Relaxed point defects in Sr2Zr7O16 (R-3)

Each is one defect in a periodic cell, named by the atoms that it adds and removes. Nearby atoms may have rearranged, and its site needn't be the most stable one. Unless it was free, the lattice is the bulk crystal's, which may come from another functional.

O in place of one Zr atom (O49Sr6Zr20, charge -2), loosely relaxed in r2SCAN:
75
Lattice="-3.2086 -1.8525 -8.9444 9.6257 -5.5574 0 0 -11.1148 0" pbc="T T T"
Zr -3.142 -12.983 -8.901
Zr 3.203 -12.967 -8.927
Sr -0.012 -11.121 -8.921
Sr 6.455 -14.736 -8.819
O 0.891 -8.996 -7.895
O 4.646 -7.344 -7.874
O 4.075 -14.511 -7.796
O 1.424 -12.946 -7.815
O -2.297 -11.444 -7.766
O 4.143 -11.427 -7.84
O -1.767 -7.349 -7.794
O 0.914 -5.886 -7.834
O -2.349 -3.407 -7.827
O -0.017 -3.737 -6.46
O 6.426 -11.134 -6.362
O 3.23 -9.263 -6.413
O 3.199 -5.554 -6.413
O 6.414 -14.802 -6.323
O 0.013 -11.142 -6.349
Zr 4.41 -10.93 -5.873
Zr 1.158 -9.468 -5.893
Zr 4.049 -7.386 -5.899
Zr 1.193 -5.385 -5.873
Zr 4.384 -15.059 -5.832
Zr 0.82 -12.989 -5.849
Zr 7.319 -12.981 -5.766
Zr -2.017 -3.951 -5.841
Zr -1.96 -10.832 -5.745
O -0.87 -8.905 -5.506
O 2.404 -11.468 -5.345
O 5.475 -8.934 -5.303
O 1.838 -7.436 -5.349
O -0.828 -5.8 -5.285
O 5.538 -5.798 -5.318
O 2.159 -3.459 -5.266
O -1.339 -1.972 -5.294
O 4.977 -13.065 -5.25
O 1.302 -9.521 -3.842
O 7.673 -16.714 -3.714
O 0.846 -12.7 -3.668
O 7.1 -12.407 -3.694
O 4.52 -10.981 -3.706
O 7.391 -9.572 -3.678
O 4.034 -7.247 -3.717
O 4.049 -4.163 -3.727
O 1.291 -5.601 -3.597
Zr 5.27 -13.184 -3.081
Zr 2.412 -11.119 -3.134
Zr 5.218 -9.047 -3.084
Zr 2.035 -7.684 -3.129
Zr 8.39 -7.557 -3.105
Zr -0.919 -5.613 -3.072
Zr 5.603 -5.537 -3.105
Zr 2.003 -3.519 -3.085
O 3.219 -13.006 -2.62
O -0.026 -3.706 -2.583
O 6.217 -14.823 -2.528
O -0.061 -7.618 -2.488
O 6.388 -7.436 -2.547
O 3.259 -9.26 -2.399
O -0.809 -8.904 -2.417
O 1.765 -11.149 -1.157
O 2.241 -7.061 -1.16
O 5.482 -12.599 -1.114
O 8.232 -11.161 -1.104
O 5.599 -9.579 -1.134
O 8.73 -7.036 -1.144
O 4.966 -5.627 -1.135
O 2.323 -3.995 -1.131
O 8.791 -14.889 -1.025
Sr 6.404 -14.787 -0.082
Sr 3.218 -12.977 -0.026
Sr 6.423 -7.397 -0.016
Zr 3.207 -5.58 -0.018
Sr 0.002 -3.709 -0.018

O in place of one Zr atom (O49Sr6Zr20, charge -4), loosely relaxed in r2SCAN:
75
Lattice="-3.2086 -1.8525 -8.9444 9.6257 -5.5574 0 0 -11.1148 0" pbc="T T T"
Zr -3.176 -12.939 -8.943
Sr -0.066 -11.128 -8.942
O 0.884 -8.986 -7.91
O 4.038 -14.487 -7.822
O 1.4 -12.927 -7.83
O 4.117 -11.405 -7.843
O 4.623 -7.475 -7.797
O -1.805 -7.339 -7.839
O 0.892 -5.903 -7.835
O -2.335 -3.442 -7.823
O -2.27 -11.51 -7.7
O 0.002 -3.719 -6.45
O 6.397 -14.798 -6.403
O 0.009 -11.124 -6.353
O 6.405 -11.122 -6.375
O 3.183 -9.28 -6.388
O 3.199 -5.545 -6.44
Zr 4.385 -15.044 -5.873
Zr 0.828 -12.96 -5.857
Zr 4.39 -10.921 -5.862
Zr 1.135 -9.458 -5.89
Zr 4.013 -7.399 -5.882
Zr 1.205 -5.347 -5.871
Zr -2.026 -3.926 -5.868
Zr 7.288 -12.975 -5.813
Zr -1.977 -10.821 -5.769
O -0.906 -8.89 -5.536
O 1.798 -7.43 -5.372
O 2.212 -14.506 -5.324
O 4.986 -13.051 -5.291
O 2.401 -11.49 -5.35
O 5.432 -8.937 -5.303
O -0.836 -5.771 -5.307
O 5.53 -5.777 -5.325
O -1.334 -1.963 -5.309
O 1.259 -9.546 -3.871
O 7.058 -12.375 -3.754
O 4.107 -4.101 -3.754
O 7.667 -16.729 -3.729
O 0.829 -12.705 -3.667
O 4.501 -10.961 -3.701
O 7.344 -9.491 -3.69
O 4.017 -7.225 -3.709
O 1.475 -5.469 -3.747
Zr 5.275 -13.191 -3.107
Zr 2.391 -11.11 -3.08
Zr 5.171 -9.004 -3.093
Zr 1.901 -7.653 -3.125
Zr 8.364 -7.577 -3.116
Zr -0.914 -5.636 -3.102
Zr 5.614 -5.513 -3.118
Zr 2.007 -3.501 -3.122
O 3.241 -13.007 -2.685
O 6.278 -14.802 -2.556
O 0.007 -7.29 -2.622
O -0.023 -3.731 -2.617
O 6.362 -7.408 -2.524
O 3.196 -9.243 -2.419
O 0.186 -9.62 -1.426
O 2.277 -7.061 -1.154
O 8.72 -7.079 -1.151
O 2.323 -3.989 -1.162
O 5.468 -12.6 -1.131
O 1.947 -11.297 -1.096
O 8.162 -11.1 -1.118
O 5.538 -9.551 -1.135
O 4.957 -5.579 -1.146
O 8.518 -14.995 -0.746
Sr 6.318 -14.787 -0.07
Sr -0.006 -7.389 -0.078
Zr 6.389 -11.09 -0.007
Sr 6.406 -7.39 -0.007
Zr 3.183 -5.586 -0.029
Sr -0.011 -3.696 -0.037
Sr 3.224 -1.894 -0.014

O in place of one Zr atom (O49Sr6Zr20, charge -6), loosely relaxed in r2SCAN:
75
Lattice="-3.2086 -1.8525 -8.9444 9.6257 -5.5574 0 0 -11.1148 0" pbc="T T T"
Zr 6.39 -18.482 -8.901
Zr 3.184 -12.997 -8.895
Sr -0.03 -11.173 -8.856
Sr 6.375 -11.121 -8.919
Sr 3.213 -9.305 -8.839
Zr -0.013 -7.409 -8.764
O 0.956 -9.15 -7.962
O -2.025 -7.402 -7.954
O 1.032 -5.654 -8.005
O 4.044 -14.531 -7.766
O 1.397 -12.952 -7.785
O 4.12 -11.445 -7.788
O -2.349 -3.495 -7.754
O 4.606 -7.54 -7.714
O -2.203 -11.548 -7.644
O -0.019 -7.336 -6.546
O 3.192 -5.595 -6.383
O -0.004 -3.731 -6.435
O 6.414 -14.807 -6.329
O 6.412 -11.19 -6.268
O 0.082 -11.083 -6.213
O 3.125 -9.353 -6.234
Zr 1.125 -5.467 -5.955
Zr 0.913 -9.126 -5.882
Zr -2.073 -7.425 -5.869
Zr 4.378 -15.077 -5.798
Zr 0.853 -12.976 -5.791
Zr 4.366 -11.011 -5.796
Zr 4.033 -7.447 -5.78
Zr -2.052 -3.926 -5.797
Zr -1.981 -10.897 -5.663
O 5.53 -5.819 -5.255
O 2.186 -3.451 -5.255
O 4.86 -13.113 -5.199
O 2.513 -11.744 -5.215
O -1.059 -9.093 -5.173
O 5.462 -8.941 -5.227
O 1.994 -7.419 -5.163
O -1.342 -1.981 -5.239
O -0.886 -5.585 -5.131
O 1.293 -9.564 -3.865
O 7.098 -12.443 -3.74
O 1.404 -5.511 -3.662
O 4.076 -4.177 -3.676
O 7.626 -16.819 -3.611
O 0.806 -12.755 -3.591
O 4.53 -10.985 -3.634
O 7.324 -9.499 -3.553
O 4.086 -7.246 -3.573
Zr 5.293 -13.206 -3.104
Zr 2.378 -11.138 -3.12
Zr 2.005 -3.56 -3.066
Zr 5.198 -9.043 -3.004
Zr 1.969 -7.664 -3.004
Zr 8.352 -7.627 -3.021
Zr -0.869 -5.683 -3.024
Zr 5.585 -5.563 -2.997
O 3.234 -13.026 -2.586
O 6.264 -14.83 -2.517
O 0.041 -7.391 -2.526
O -0.024 -3.766 -2.511
O 6.357 -7.449 -2.379
O 3.208 -9.293 -2.342
O 5.498 -12.595 -1.114
O 1.726 -11.194 -1.142
O 8.156 -11.156 -1.058
O 5.542 -9.597 -1.053
O 8.704 -7.125 -1.071
O 2.321 -4.03 -1.083
O 2.315 -7.082 -1.039
O 4.959 -5.602 -1.033
O 8.746 -15.112 -0.744
Sr 6.476 -14.808 -0.083
Sr 9.581 -13.013 0.001
Sr 3.185 -12.944 -0.022

O in place of one Zr atom (O49Sr6Zr20, charge -1, atomic moments summing to 0.9 μB), loosely relaxed in r2SCAN:
75
Lattice="-3.2086 -1.8525 -8.9444 9.6257 -5.5574 0 0 -11.1148 0" pbc="T T T"
Zr 3.204 -12.975 -8.928
Sr -0.012 -11.124 -8.923
Zr -3.128 -1.92 -8.868
Sr 6.463 -14.736 -8.791
O 0.889 -8.995 -7.908
O 4.644 -7.327 -7.883
O 4.087 -14.527 -7.799
O 1.433 -12.959 -7.815
O -2.325 -11.435 -7.792
O 4.147 -11.44 -7.843
O -1.759 -7.356 -7.79
O 0.914 -5.896 -7.824
O -2.334 -3.424 -7.829
O 0.01 -11.145 -6.362
O 6.428 -11.128 -6.363
O 3.232 -9.261 -6.414
O 3.204 -5.552 -6.396
O -0.013 -3.736 -6.439
O 6.415 -14.801 -6.304
Zr 4.41 -10.932 -5.881
Zr 1.154 -9.466 -5.898
Zr 4.054 -7.39 -5.902
Zr 1.195 -5.39 -5.862
Zr 4.385 -15.051 -5.83
Zr 0.827 -12.983 -5.849
Zr 7.326 -12.98 -5.764
Zr -1.952 -10.829 -5.755
Zr -2.015 -3.955 -5.83
O -0.869 -8.912 -5.488
O 4.968 -13.051 -5.259
O 2.391 -11.45 -5.341
O 5.48 -8.931 -5.3
O 1.841 -7.44 -5.347
O -0.835 -5.801 -5.281
O 5.542 -5.796 -5.301
O -1.344 -1.961 -5.29
O 2.174 -3.472 -5.242
O 1.274 -9.509 -3.824
O 7.691 -16.695 -3.705
O 0.848 -12.697 -3.669
O 7.1 -12.407 -3.689
O 4.518 -10.995 -3.704
O 7.396 -9.568 -3.673
O 4.031 -7.237 -3.712
O 4.119 -4.098 -3.677
O 1.265 -5.616 -3.579
Zr 5.249 -13.154 -3.099
Zr 2.404 -11.117 -3.135
Zr 5.219 -9.054 -3.085
Zr 2.053 -7.673 -3.141
Zr 8.403 -7.552 -3.102
Zr -0.938 -5.582 -3.079
Zr 5.632 -5.542 -3.112
Zr 2.004 -3.512 -3.068
O 6.332 -14.791 -2.572
O 3.207 -12.994 -2.606
O 6.39 -7.434 -2.558
O -0.025 -3.695 -2.578
O -0.153 -7.699 -2.501
O 3.261 -9.26 -2.414
O -0.872 -8.925 -2.444
O 1.747 -11.133 -1.158
O 2.201 -7.064 -1.174
O 8.773 -14.903 -1.131
O 5.486 -12.616 -1.122
O 8.247 -11.189 -1.112
O 5.609 -9.591 -1.146
O 8.722 -7.032 -1.138
O 4.979 -5.579 -1.15
O 2.323 -3.995 -1.127
Sr 6.372 -14.787 -0.049
Sr 6.417 -7.405 -0.015
Zr 3.202 -5.578 -0.022
Sr 0.01 -3.726 -0.018
Sr 3.225 -1.871 -0.02

O in place of one Zr atom (O49Sr6Zr20, charge -3, atomic moments summing to 0.9 μB), loosely relaxed in r2SCAN:
75
Lattice="-3.2086 -1.8525 -8.9444 9.6257 -5.5574 0 0 -11.1148 0" pbc="T T T"
Sr -0.038 -11.123 -8.938
Zr -3.154 -1.942 -8.888
O 0.89 -8.984 -7.898
O 4.058 -14.51 -7.835
O 1.408 -12.94 -7.827
O -2.337 -11.459 -7.803
O 4.12 -11.415 -7.838
O 4.651 -7.413 -7.827
O -1.806 -7.349 -7.833
O 0.89 -5.898 -7.828
O -2.338 -3.447 -7.826
O 6.399 -14.795 -6.381
O -0.006 -11.131 -6.377
O 6.412 -11.117 -6.376
O 3.2 -9.263 -6.388
O 3.197 -5.549 -6.424
O -0.009 -3.723 -6.435
Zr 4.384 -15.038 -5.869
Zr 0.829 -12.96 -5.864
Zr 4.398 -10.92 -5.866
Zr 1.134 -9.463 -5.885
Zr 4.018 -7.389 -5.861
Zr 1.205 -5.348 -5.861
Zr 7.296 -12.975 -5.795
Zr -1.978 -10.822 -5.786
Zr -2.021 -3.953 -5.824
O -0.905 -8.904 -5.524
O 1.803 -7.437 -5.353
O 2.214 -14.51 -5.316
O 4.986 -13.048 -5.283
O 2.389 -11.465 -5.349
O 5.448 -8.929 -5.309
O -0.836 -5.783 -5.295
O 5.535 -5.779 -5.325
O -1.349 -1.955 -5.321
O 1.227 -9.552 -3.846
O 7.672 -16.711 -3.744
O 0.832 -12.7 -3.672
O 7.071 -12.389 -3.74
O 4.505 -10.962 -3.705
O 7.36 -9.493 -3.695
O 4.026 -7.223 -3.71
O 1.448 -5.474 -3.732
O 4.126 -4.087 -3.742
Zr 5.282 -13.198 -3.098
Zr 2.409 -11.114 -3.099
Zr 5.173 -9.003 -3.087
Zr 1.901 -7.65 -3.119
Zr 8.37 -7.576 -3.135
Zr -0.893 -5.648 -3.091
Zr 5.62 -5.506 -3.107
Zr 2.007 -3.498 -3.113
O 3.238 -13.003 -2.662
O 0.01 -7.309 -2.588
O -0.02 -3.719 -2.606
O 6.302 -14.802 -2.523
O 6.377 -7.406 -2.535
O 3.196 -9.245 -2.43
O 0.069 -9.656 -1.55
O 2.326 -3.992 -1.157
O 5.465 -12.607 -1.122
O 1.902 -11.258 -1.094
O 8.171 -11.101 -1.11
O 5.543 -9.552 -1.135
O 2.27 -7.075 -1.137
O 8.718 -7.056 -1.149
O 4.964 -5.583 -1.134
O 8.503 -14.955 -0.986
Zr 6.394 -11.098 -0.01
Sr 6.401 -7.398 -0.003
Sr 0 -7.334 -0.021
Zr 3.185 -5.591 -0.026
Sr -0.008 -3.716 -0.041
Sr 6.293 -3.678 -0.031
Sr 3.222 -1.886 -0.017

O in place of one Zr atom (O49Sr6Zr20, charge -5, atomic moments summing to 0.9 μB), loosely relaxed in r2SCAN:
75
Lattice="-3.2086 -1.8525 -8.9444 9.6257 -5.5574 0 0 -11.1148 0" pbc="T T T"
Sr 6.378 -14.828 -8.94
Zr 3.183 -12.998 -8.894
Sr -0.027 -11.166 -8.863
Sr 6.371 -11.128 -8.92
Zr 6.414 -7.437 -8.886
Sr 3.21 -9.311 -8.845
Zr -0.005 -7.409 -8.773
O 0.961 -9.15 -7.973
O -2.013 -7.396 -7.953
O 1.03 -5.648 -7.998
O 4.051 -14.536 -7.767
O 1.396 -12.959 -7.784
O 4.122 -11.445 -7.789
O -2.362 -3.487 -7.752
O -2.258 -11.533 -7.672
O 4.611 -7.514 -7.732
O -0.006 -7.34 -6.552
O 3.191 -5.593 -6.374
O -0.015 -3.733 -6.417
O 6.418 -14.797 -6.324
O 6.419 -11.193 -6.259
O 0.06 -11.091 -6.238
O 3.131 -9.345 -6.25
Zr 1.124 -5.475 -5.951
Zr 0.924 -9.136 -5.893
Zr -2.046 -7.423 -5.881
Zr 4.375 -15.065 -5.799
Zr 0.853 -12.976 -5.794
Zr 4.363 -11.01 -5.803
Zr 4.035 -7.444 -5.783
Zr -2.055 -3.935 -5.774
Zr -1.986 -10.887 -5.658
O 5.527 -5.814 -5.254
O 4.835 -13.108 -5.198
O 2.502 -11.728 -5.222
O -1.05 -9.094 -5.176
O 5.456 -8.948 -5.229
O 1.998 -7.421 -5.157
O 2.193 -3.458 -5.243
O -1.357 -1.972 -5.239
O -0.887 -5.601 -5.12
O 1.285 -9.564 -3.868
O 7.1 -12.463 -3.724
O 7.622 -16.803 -3.605
O 0.8 -12.752 -3.594
O 4.536 -10.995 -3.633
O 7.333 -9.513 -3.563
O 4.091 -7.244 -3.573
O 1.396 -5.514 -3.64
O 4.11 -4.151 -3.64
Zr 5.272 -13.179 -3.114
Zr 2.37 -11.134 -3.129
Zr 2.005 -3.556 -3.056
Zr 5.197 -9.056 -3.002
Zr 1.966 -7.667 -3.003
Zr 8.358 -7.633 -3.033
Zr -0.848 -5.68 -3.012
Zr 5.586 -5.608 -3.014
O 3.224 -13.016 -2.58
O 6.287 -14.832 -2.517
O 0.03 -7.409 -2.514
O -0.025 -3.757 -2.503
O 3.207 -9.297 -2.351
O 6.367 -7.465 -2.386
O 5.497 -12.603 -1.12
O 1.714 -11.191 -1.138
O 8.157 -11.155 -1.055
O 5.538 -9.606 -1.056
O 8.706 -7.114 -1.076
O 2.324 -4.026 -1.077
O 2.317 -7.077 -1.044
O 4.971 -5.586 -1.048
O 8.748 -15.107 -0.763
Sr 6.452 -14.8 -0.055
Sr 3.194 -12.944 -0.018

Sr in place of one O atom (O47Sr7Zr21, charge +2), relaxed in r2SCAN:
75
Lattice="-3.2086 -1.8525 -8.9444 9.6257 -5.5574 0 0 -11.1148 0" pbc="T T T"
Sr -3.198 -9.222 -8.918
Sr 2.981 -16.341 -8.771
Zr -2.911 -13.005 -8.786
Sr 3.021 -9.527 -8.8
O 4.704 -7.353 -7.868
O 4.073 -14.461 -7.798
O 1.442 -12.93 -7.819
O -2.239 -11.398 -7.809
O 4.116 -11.449 -7.798
O 0.854 -8.967 -7.807
O -1.807 -7.377 -7.826
O 0.879 -5.89 -7.775
O -2.254 -3.49 -7.804
O 6.418 -14.821 -6.365
O 6.415 -11.102 -6.365
O 3.219 -9.261 -6.413
O 3.21 -5.537 -6.359
O 0.015 -3.708 -6.367
O 0.014 -11.116 -6.34
Zr 4.383 -14.985 -5.877
Zr 0.858 -12.96 -5.874
Zr 7.231 -12.94 -5.893
Zr 4.044 -7.404 -5.921
Zr -1.971 -10.892 -5.809
Zr 4.418 -10.906 -5.837
Zr 1.185 -9.464 -5.848
Zr 1.193 -5.365 -5.812
Zr -1.99 -3.96 -5.816
O 2.247 -14.503 -5.277
O 5.021 -13.021 -5.276
O 2.378 -11.331 -5.257
O -0.953 -8.934 -5.338
O 5.452 -8.929 -5.285
O 1.831 -7.479 -5.289
O -0.85 -5.799 -5.264
O 5.568 -5.814 -5.323
O -1.395 -1.932 -5.286
O 7.859 -16.575 -3.664
O 0.863 -12.739 -3.681
O 7.262 -12.693 -3.685
O 4.623 -11.028 -3.669
O 7.388 -9.58 -3.661
O 0.976 -9.537 -3.68
O 4.038 -7.162 -3.708
O 1.402 -5.506 -3.651
O 4.154 -4.005 -3.687
Zr 8.466 -14.491 -3.225
Zr 8.479 -7.672 -3.151
Zr 5.351 -5.61 -3.244
Zr 5.238 -13.15 -3.093
Zr 2.392 -11.111 -3.099
Zr 5.257 -9.042 -3.11
Zr 1.994 -7.615 -3.081
Zr -0.831 -5.573 -3.067
Zr 2.029 -3.474 -3.086
O 6.433 -14.813 -2.568
O 3.222 -12.951 -2.605
O 3.226 -9.248 -2.583
O 6.444 -7.37 -2.58
O 0.01 -3.732 -2.577
O -0.014 -7.416 -2.531
O 5.54 -9.568 -1.155
O 8.903 -7.1 -1.182
O 4.91 -5.584 -1.193
Sr 7.336 -5.479 -1.212
O 5.491 -12.597 -1.144
O 1.897 -11.13 -1.077
O 8.196 -11.125 -1.131
O 2.294 -7.084 -1.14
O 2.346 -3.983 -1.136
Zr 6.42 -11.079 -0.02
Sr 3.21 -9.237 -0.021
Zr 3.184 -5.55 -0.004
Sr 0.004 -3.71 -0.023
Sr 3.218 -1.866 0.001

Sr in place of one O atom (O47Sr7Zr21, charge +4), loosely relaxed in r2SCAN:
75
Lattice="-3.2086 -1.8525 -8.9444 9.6257 -5.5574 0 0 -11.1148 0" pbc="T T T"
Sr 3.076 -9.484 -8.85
Sr -3.177 -9.187 -8.856
Zr -0.031 -7.412 -8.927
Sr 2.886 -16.377 -8.721
Zr -2.93 -2.08 -8.679
O -1.836 -7.383 -7.868
O 4.7 -7.254 -7.937
O 4.096 -14.503 -7.811
O 1.448 -12.948 -7.816
O -2.327 -11.437 -7.841
O 4.119 -11.447 -7.807
O 0.875 -8.996 -7.846
O -2.171 -3.559 -7.777
O 0.831 -5.898 -7.73
O 3.243 -9.235 -6.461
O -0.013 -11.121 -6.354
O 6.413 -11.066 -6.392
O 6.43 -14.835 -6.321
O 3.205 -5.544 -6.323
O 0.025 -3.694 -6.313
Zr 4.386 -14.977 -5.87
Zr 0.876 -12.953 -5.874
Zr 7.187 -12.895 -5.934
Zr 4.415 -10.897 -5.855
Zr 1.213 -9.464 -5.901
Zr 4.046 -7.401 -5.92
Zr -2.005 -10.966 -5.845
Zr 1.181 -5.371 -5.772
Zr -1.971 -3.991 -5.743
O -0.915 -8.833 -5.453
O 5.008 -13 -5.311
O 2.375 -11.305 -5.268
O 5.461 -8.91 -5.282
O 1.833 -7.5 -5.274
O 5.571 -5.834 -5.254
O -1.433 -1.935 -5.272
O 2.264 -14.515 -5.239
O -0.856 -5.792 -5.249
O 7.263 -12.674 -3.772
O 8.086 -16.519 -3.682
O 0.869 -12.741 -3.681
O 4.644 -11.027 -3.675
O 0.931 -9.538 -3.691
O 3.978 -7.194 -3.694
O 7.393 -9.588 -3.621
O 1.359 -5.551 -3.599
O 4.21 -3.946 -3.65
Zr -1.157 -8.902 -3.493
Zr 5.16 -5.674 -3.186
Zr -1.126 -2.106 -3.16
Zr 5.26 -13.125 -3.085
Zr 2.38 -11.125 -3.117
Zr 5.261 -9.072 -3.099
Zr 1.945 -7.66 -3.06
Zr 2.027 -3.457 -3.075
Zr -0.831 -5.589 -3.028
O 3.218 -12.93 -2.585
O 3.207 -9.276 -2.582
O 6.462 -7.291 -2.61
O 0.01 -3.722 -2.563
O 6.569 -14.733 -2.549
O -0.09 -7.537 -2.431
Sr 7.393 -5.364 -1.328
O 5.56 -9.558 -1.158
O 5.499 -12.595 -1.144
O 1.727 -11.109 -1.115
O 8.216 -11.137 -1.109
O 2.295 -7.088 -1.14
O 8.897 -7.068 -1.142
O 4.991 -5.532 -1.128
O 2.384 -4.004 -1.147
Sr 3.24 -12.979 -0.013
Zr 6.425 -11.085 -0.006
Sr 3.195 -9.263 -0.027
Sr 0.003 -3.74 -0.039

Sr in place of one O atom (O47Sr7Zr21, charge -2, atomic moments summing to 1.5 μB), loosely relaxed in r2SCAN:
75
Lattice="-3.2086 -1.8525 -8.9444 9.6257 -5.5574 0 0 -11.1148 0" pbc="T T T"
Sr 6.418 -11.122 -8.906
Zr 0.002 -7.439 -8.886
Zr 6.409 -7.419 -8.911
Sr 3.26 -5.584 -8.876
Sr -0.014 -11.119 -8.822
O 4.012 -14.564 -7.825
O 1.442 -12.889 -7.811
O 4.181 -11.54 -7.807
O -2.339 -11.396 -7.782
O 4.64 -7.467 -7.755
O -1.718 -7.221 -7.788
O 1.047 -5.959 -7.813
O -2.293 -3.399 -7.783
O 0.669 -8.985 -7.737
O 3.002 -9.463 -6.744
O 6.401 -14.549 -6.65
O 0.173 -3.819 -6.559
O -0.022 -11.142 -6.258
O 6.401 -11.099 -6.328
O 3.296 -5.626 -6.253
Zr -1.994 -10.526 -5.98
Zr 4.352 -14.926 -5.863
Zr 3.677 -7.704 -5.898
Zr 1.293 -5.392 -5.856
Zr -1.787 -4.076 -5.938
Zr 0.913 -12.993 -5.837
Zr 7.227 -12.87 -5.836
Zr 4.298 -10.936 -5.827
Zr 1.189 -9.54 -5.745
O 5.172 -9.15 -5.365
O 1.611 -7.485 -5.331
O -0.783 -5.831 -5.27
O 2.289 -14.506 -5.248
O 5.001 -13.023 -5.211
O 2.349 -11.492 -5.241
O -0.987 -8.828 -5.211
O -0.996 -2.212 -5.211
O 5.68 -16.247 -5.125
Sr 6.405 -7.303 -4.955
O 7.369 -9.515 -3.756
O 4.117 -7.138 -3.762
O 7.815 -16.654 -3.688
O 1.41 -5.474 -3.679
O 0.912 -12.761 -3.556
O 7.228 -12.663 -3.649
O 4.597 -11.09 -3.579
O 0.862 -9.671 -3.583
O 4.123 -3.943 -3.504
Zr 2.064 -7.692 -3.152
Zr 8.446 -14.639 -3.055
Zr 2.389 -11.06 -3.076
Zr 5.042 -9.091 -3.103
Zr -0.832 -5.586 -3.099
Zr 5.196 -13.15 -3.029
Zr 8.523 -7.666 -3.032
Zr 5.573 -5.447 -2.979
Zr 2.053 -3.485 -3.011
O 0.014 -7.427 -2.637
O 6.455 -14.766 -2.46
O 3.206 -12.917 -2.522
O 0.004 -3.776 -2.465
O 3.157 -9.245 -2.229
O 8.189 -11.191 -1.15
O 5.599 -9.561 -1.162
O 2.293 -6.997 -1.184
O 8.77 -15.119 -1.088
O 5.491 -12.654 -1.084
O 1.736 -11.156 -1.081
O 8.675 -7.103 -1.081
O 5.051 -5.647 -1.054
O 2.36 -3.948 -1.078
Sr 6.417 -7.474 -0.122
Sr 0.023 -7.376 -0.098
Sr 3.238 -12.951 -0.03
Zr 6.42 -11.107 -0.014

Sr in place of one O atom (O47Sr7Zr21, charge -4), loosely relaxed in r2SCAN:
75
Lattice="-3.2086 -1.8525 -8.9444 9.6257 -5.5574 0 0 -11.1148 0" pbc="T T T"
Sr 3.194 -16.632 -8.895
Sr -0.037 -11.144 -8.903
Sr 3.209 -9.249 -8.936
Sr 0.018 -3.716 -8.924
O 4.186 -11.421 -7.943
O 0.889 -9.004 -7.94
O 4.578 -7.371 -7.949
O 4.074 -14.478 -7.796
O 1.423 -12.963 -7.802
O -2.372 -11.476 -7.781
O -1.724 -7.377 -7.788
O 0.929 -5.863 -7.817
O -2.347 -3.433 -7.814
O 6.418 -14.811 -6.681
O -0.108 -11.174 -6.384
O 6.51 -11.174 -6.398
O 3.218 -5.442 -6.372
O 0.001 -3.708 -6.403
Zr 4.489 -11.039 -5.983
Zr 1.034 -9.491 -5.974
Zr 4.114 -7.266 -5.968
Zr 1.215 -5.368 -5.853
Zr -2.054 -3.917 -5.867
Zr 4.511 -15.022 -5.802
Zr 7.2 -13.051 -5.822
Zr 0.833 -12.941 -5.846
Zr -2.08 -10.81 -5.806
O 2.343 -11.39 -5.401
O 5.482 -8.951 -5.406
O 1.809 -7.453 -5.405
O 4.962 -13.043 -5.313
O -0.941 -8.881 -5.326
O 5.607 -5.844 -5.315
O 2.217 -14.494 -5.235
O -0.828 -5.786 -5.248
O -1.383 -1.955 -5.235
Sr 3.215 -9.266 -4.587
O 0.939 -9.601 -3.654
O 1.391 -5.481 -3.659
O 7.884 -16.626 -3.637
O 0.855 -12.735 -3.642
O 7.235 -12.648 -3.647
O 4.622 -11.064 -3.631
O 7.384 -9.57 -3.646
O 4.067 -7.134 -3.642
O 4.13 -4.07 -3.631
Zr 8.36 -14.608 -3.153
Zr 5.261 -13.243 -3.131
Zr 8.423 -7.623 -3.086
Zr -0.836 -5.566 -3.114
Zr 5.637 -5.493 -3.119
Zr 2.033 -3.484 -3.092
Zr 2.336 -11.186 -3.009
Zr 5.304 -9.057 -2.992
Zr 1.98 -7.54 -3.026
O 3.244 -13.028 -2.56
O -0.069 -7.407 -2.622
O 6.455 -7.353 -2.56
O 0.006 -3.715 -2.556
O 6.434 -14.808 -2.298
O 3.19 -9.253 -2.281
O 8.814 -15.132 -1.174
O 8.194 -11.151 -1.154
O 4.966 -5.557 -1.151
O 5.501 -12.627 -1.132
O 8.751 -7.123 -1.131
O 2.218 -7.032 -1.067
O 2.321 -3.987 -1.118
O 1.799 -11.207 -1.027
O 5.558 -9.542 -1.035
Sr 9.592 -12.983 -0.088
Zr -0.002 -11.095 -0.019
Zr 6.412 -11.134 -0.011
Zr 3.208 -5.559 -0.014
Sr 0.037 -3.723 -0.017
